Relaxed structures: P4/mmm TiAl(101) on C2/c SnNb2O6(100)

2 cells of TiAl(101) on 1 of SnNb2O6(100), with [10-1] along [010]; the film is strained by −1.1% and −1.2% in the plane and +0.6% along its normal. The learned potential PET-MAD placed the film on the substrate, for up to three pairs of terminations. DFT then relaxed up to 6 Å on each side of the interface, with the rest of the substrate held and the rest of the film rigid, and the same atoms of each slab alone.

The interface (10 Al, 12 Nb, 36 O, 6 Sn and 10 Ti atoms), relaxed in r2SCAN+rVV10:
74
Lattice="4.8764 0 0 0 5.5504 0 0 0 50.4" pbc="T T F"
Sn 1.002 0.714 7.309
O 1.975 4.568 8.082
O 2.613 1.699 8.203
O 4.797 0.149 9.159
O 0.109 2.809 9.251
Nb 1.266 4.153 9.718
Nb 3.534 1.459 9.754
O 2.186 0.389 10.644
O 2.714 3.182 10.616
O 0.252 4.394 11.619
O 4.595 1.603 11.679
Nb 1.17 0.624 12.521
Nb 3.706 3.399 12.521
O 2.236 2.053 12.979
O 2.641 4.829 12.979
O 0.387 0.192 14.178
O 4.489 2.967 14.178
Sn 3.736 1.088 15.414
Sn 1.141 3.863 15.414
O 0.387 1.984 16.65
O 4.489 4.759 16.65
O 2.236 0.122 17.849
O 2.641 2.897 17.849
Nb 1.17 1.551 18.307
Nb 3.706 4.326 18.307
O 4.569 0.594 19.157
O 0.307 3.369 19.157
O 2.131 1.731 20.21
O 2.745 4.506 20.21
Nb 3.608 0.774 21.06
Nb 1.268 3.55 21.06
O 4.674 2.203 21.518
O 0.203 4.978 21.518
O 2.825 0.342 22.716
O 2.051 3.117 22.716
Sn 1.298 1.238 23.953
Sn 3.579 4.013 23.953
O 2.825 2.134 25.189
O 2.051 4.909 25.189
O 4.674 0.272 26.388
O 0.203 3.047 26.388
Nb 3.585 1.688 26.848
Nb 1.265 4.486 26.835
O 2.723 3.503 27.715
O 2.167 0.722 27.753
O 0.281 4.696 28.741
O 4.566 1.847 28.779
Nb 3.831 3.547 29.504
Nb 1.171 0.791 29.725
O 2.214 2.309 30.177
O 2.473 4.918 30.2
O 0.285 0.67 31.346
O 4.404 3.437 31.291
Sn 2.022 3.623 31.884
Ti 4.798 0.691 33.235
Ti 4.598 3.47 33.418
Al 2.344 2.031 33.961
Al 2.376 4.998 34.026
Al 0.68 2.128 35.994
Al 0.674 4.899 36.01
Ti 3.132 3.515 36.143
Ti 3.184 0.752 36.176
Ti 1.509 0.742 38.416
Al 3.947 2.13 38.416
Ti 1.509 3.517 38.416
Al 3.947 4.905 38.416
Ti 4.801 0.74 40.713
Al 2.363 2.129 40.741
Ti 4.801 3.516 40.713
Al 2.363 4.905 40.741
Ti 3.212 0.739 43.007
Ti 3.212 3.514 43.007
Al 0.79 2.124 43.137
Al 0.79 4.899 43.137

The strained slab of P4/mmm TiAl(101) alone (10 Al and 10 Ti atoms), relaxed in r2SCAN+rVV10:
20
Lattice="4.8764 0 0 0 5.5504 0 0 0 23.04" pbc="T T F"
Al 2.345 2.123 6.822
Al 2.345 4.898 6.823
Ti 4.792 0.736 6.953
Ti 4.792 3.51 6.953
Ti 3.222 0.736 9.208
Al 0.795 2.124 9.198
Ti 3.221 3.511 9.208
Al 0.795 4.899 9.197
Ti 1.663 0.737 11.518
Al 4.101 2.125 11.518
Ti 1.663 3.512 11.518
Al 4.101 4.9 11.518
Ti 0.08 0.735 13.815
Al 2.517 2.124 13.842
Ti 0.08 3.511 13.815
Al 2.517 4.9 13.842
Ti 3.367 0.734 16.109
Ti 3.367 3.509 16.109
Al 0.945 2.119 16.239
Al 0.945 4.894 16.239
